Relaxed structures: Cmce Ba5Sb4(100) on Pmn21 Te2SO7(010)

1 cell of Ba5Sb4(100) on 2 of Te2SO7(010), with [010] along [100]; the film is strained by +1.0% and −2.6% in the plane and +0.6% along its normal. The learned potential PET-MAD placed the film on the substrate, for up to three pairs of terminations. DFT then relaxed up to 6 Å on each side of the interface, with the rest of the substrate held and the rest of the film rigid, and the same atoms of each slab alone.

The interface (30 Ba, 84 O, 12 S, 24 Sb and 24 Te atoms), relaxed in r2SCAN+rVV10:
174
Lattice="0 8.8242 0 -9.1958 0 0 0 0 64" pbc="T T F"
O -8.877 4.415 7.694
O -4.279 4.415 7.694
S -4.868 4.416 8.982
S -0.27 4.416 8.982
O -5.733 3.195 9.196
O -1.135 3.195 9.196
O -5.73 5.638 9.199
O -1.132 5.638 9.199
O -8.465 4.413 10.112
O -3.867 4.413 10.112
Te -6.893 2.673 10.965
Te -2.295 2.673 10.965
Te -6.9 6.148 10.973
Te -2.302 6.148 10.973
O -5.221 1.97 11.58
O -0.623 1.97 11.58
O -6.379 4.411 11.634
O -1.781 4.411 11.634
O -5.231 6.855 11.587
O -0.633 6.855 11.587
O -7.51 2.403 12.888
O -2.912 2.403 12.888
O -7.518 6.41 12.894
O -2.92 6.41 12.894
O -8.683 8.822 12.924
O -4.085 8.822 12.924
Te -4.602 1.777 13.494
Te -0.004 1.777 13.494
Te -4.606 7.047 13.5
Te -0.009 7.047 13.5
O -9.06 4.412 14.492
O -4.462 4.412 14.492
O -6.175 0 14.621
O -1.577 0 14.621
O -8.094 1.22 15.412
O -3.496 1.22 15.412
O -8.094 7.604 15.412
O -3.496 7.604 15.412
S -7.258 0 15.617
S -2.66 0 15.617
S -4.959 4.412 15.863
S -0.361 4.412 15.863
O -5.795 3.192 16.068
O -1.197 3.192 16.068
O -5.795 5.632 16.068
O -1.197 5.632 16.068
O -8.473 4.412 16.858
O -3.876 4.412 16.858
O -6.761 0 16.988
O -2.163 0 16.988
Te -6.914 2.643 17.965
Te -2.316 2.643 17.965
Te -6.914 6.181 17.965
Te -2.316 6.181 17.965
O -5.194 2.091 18.55
O -0.596 2.091 18.55
O -6.479 4.412 18.574
O -1.881 4.412 18.574
O -5.194 6.733 18.55
O -0.596 6.733 18.55
O -8.778 0 19.836
O -4.18 0 19.836
O -7.493 2.321 19.86
O -2.895 2.321 19.86
O -7.493 6.503 19.86
O -2.895 6.503 19.86
Te -4.615 1.769 20.445
Te -0.017 1.769 20.445
Te -4.615 7.055 20.445
Te -0.017 7.055 20.445
O -9.06 4.412 21.422
O -4.462 4.412 21.422
O -6.175 0 21.552
O -1.577 0 21.552
O -8.094 1.22 22.343
O -3.496 1.22 22.343
O -8.094 7.604 22.343
O -3.496 7.604 22.343
S -7.258 0 22.548
S -2.66 0 22.548
S -4.959 4.412 22.793
S -0.361 4.412 22.793
O -5.795 3.192 22.998
O -1.197 3.192 22.998
O -5.795 5.632 22.998
O -1.197 5.632 22.998
O -8.473 4.412 23.789
O -3.876 4.412 23.789
O -6.773 8.816 23.928
O -2.151 8.808 23.911
Te -6.894 6.167 24.823
Te -2.345 6.267 24.812
Te -6.933 2.644 24.959
Te -2.398 2.759 25.155
O -5.223 6.829 25.397
O -0.605 6.961 25.393
O -5.297 1.823 25.524
O -6.409 4.405 25.51
O -1.724 4.59 25.479
O -0.594 2.307 25.725
O -2.796 0.885 26.401
O -2.858 6.672 26.688
O -3.394 3.246 26.83
O -7.571 6.496 26.787
O -8.742 0.092 26.914
O -7.498 2.457 26.94
Te -4.336 1.532 27.23
Te -0.095 7.109 27.234
Te -4.653 7.118 27.334
Te -9.191 1.856 27.512
O -6.216 8.724 28.912
O -1.518 8.773 28.903
O -3.292 7.145 29.212
O -8.044 1.383 29.485
O -8.325 7.783 29.667
S -7.36 0.066 29.778
S -2.582 8.342 29.794
O -3.543 0.597 30.044
Ba -3.092 5.099 30.987
O -2.081 7.803 31.104
O -6.957 0.186 31.221
Sb -6.163 5.526 31.617
Ba -7.477 2.592 32.206
Sb -1.589 2.496 32.41
Ba -8.934 7.233 32.373
Ba -4.573 8.573 32.45
Sb -0.7 4.212 34.602
Sb -2.594 6.352 34.908
Ba -6.044 5.311 34.969
Sb -5.293 1.851 35.121
Sb -7.369 8.693 35.214
Ba -1.692 0.857 35.258
Ba -7.825 2.398 37.672
Ba -3.227 3.831 37.671
Ba -0.142 6.799 37.669
Ba -4.737 8.239 37.667
Sb -1.681 0.903 38.616
Sb -6.28 5.319 38.617
Sb -6.28 0.908 40.443
Sb -1.683 5.314 40.441
Ba -0.141 2.389 41.39
Ba -4.733 3.827 41.393
Ba -7.83 6.811 41.386
Ba -3.226 8.243 41.385
Ba -6.277 0.906 44.009
Sb -2.727 1.898 44.007
Sb -7.332 4.324 44.008
Ba -1.685 5.315 44.009
Sb -5.231 6.313 44.01
Sb -0.641 8.734 44.01
Ba -0.142 2.387 46.629
Ba -4.737 3.827 46.627
Ba -7.825 6.81 46.632
Ba -3.227 8.243 46.631
Sb -6.28 0.907 47.577
Sb -1.681 5.315 47.576
Sb -1.683 0.902 49.401
Sb -6.28 5.32 49.403
Ba -7.83 2.399 50.346
Ba -3.226 3.831 50.345
Ba -0.141 6.801 50.35
Ba -4.733 8.239 50.353
Ba -1.683 0.903 52.908
Ba -6.28 5.317 52.909
Sb -5.228 1.889 52.995
Sb -0.629 4.332 52.999
Sb -2.731 6.301 52.998
Sb -7.328 8.748 52.991
Ba -7.991 2.504 55.521
Ba -3.394 3.715 55.517
Ba -9.165 6.921 55.518
Ba -4.572 8.128 55.514
Sb -1.684 0.902 56.422
Sb -6.279 5.315 56.422

The strained slab of Cmce Ba5Sb4(100) alone (30 Ba and 24 Sb atoms), relaxed in r2SCAN+rVV10:
54
Lattice="0 8.8242 0 -9.1958 0 0 0 0 38.4" pbc="T T F"
Sb -1.573 1.007 6.825
Sb -6.172 5.418 6.825
Ba -7.853 2.567 7.636
Ba -3.257 3.853 7.637
Ba -9.087 6.98 7.638
Ba -4.487 8.265 7.639
Sb -7.228 0.031 10.215
Sb -5.114 1.98 10.214
Sb -0.517 4.442 10.212
Sb -2.63 6.391 10.213
Ba -1.573 1.005 10.28
Ba -6.172 5.417 10.279
Ba -7.716 2.499 12.865
Ba -3.117 3.932 12.864
Ba -0.033 6.9 12.862
Ba -4.628 8.339 12.86
Sb -1.571 1.004 13.809
Sb -6.171 5.42 13.809
Sb -6.171 1.008 15.636
Sb -1.574 5.415 15.634
Ba -0.031 2.489 16.583
Ba -4.624 3.927 16.585
Ba -7.72 6.911 16.578
Ba -3.117 8.343 16.578
Sb -0.531 0.01 19.203
Ba -6.168 1.007 19.202
Sb -2.618 1.998 19.2
Sb -7.223 4.424 19.201
Ba -1.575 5.416 19.202
Sb -5.122 6.413 19.202
Ba -0.033 2.487 21.822
Ba -4.628 3.927 21.82
Ba -7.716 6.911 21.825
Ba -3.117 8.344 21.823
Sb -6.171 1.008 22.769
Sb -1.571 5.416 22.768
Sb -1.574 1.003 24.594
Sb -6.171 5.42 24.596
Ba -7.72 2.499 25.538
Ba -3.117 3.931 25.538
Ba -0.031 6.901 25.543
Ba -4.624 8.339 25.545
Ba -1.574 1.004 28.1
Ba -6.171 5.417 28.101
Sb -7.219 0.025 28.183
Sb -5.119 1.99 28.188
Sb -0.52 4.432 28.192
Sb -2.622 6.402 28.191
Ba -7.882 2.604 30.713
Ba -3.285 3.815 30.709
Ba -9.055 7.022 30.711
Ba -4.462 8.228 30.706
Sb -1.575 1.003 31.615
Sb -6.17 5.416 31.614
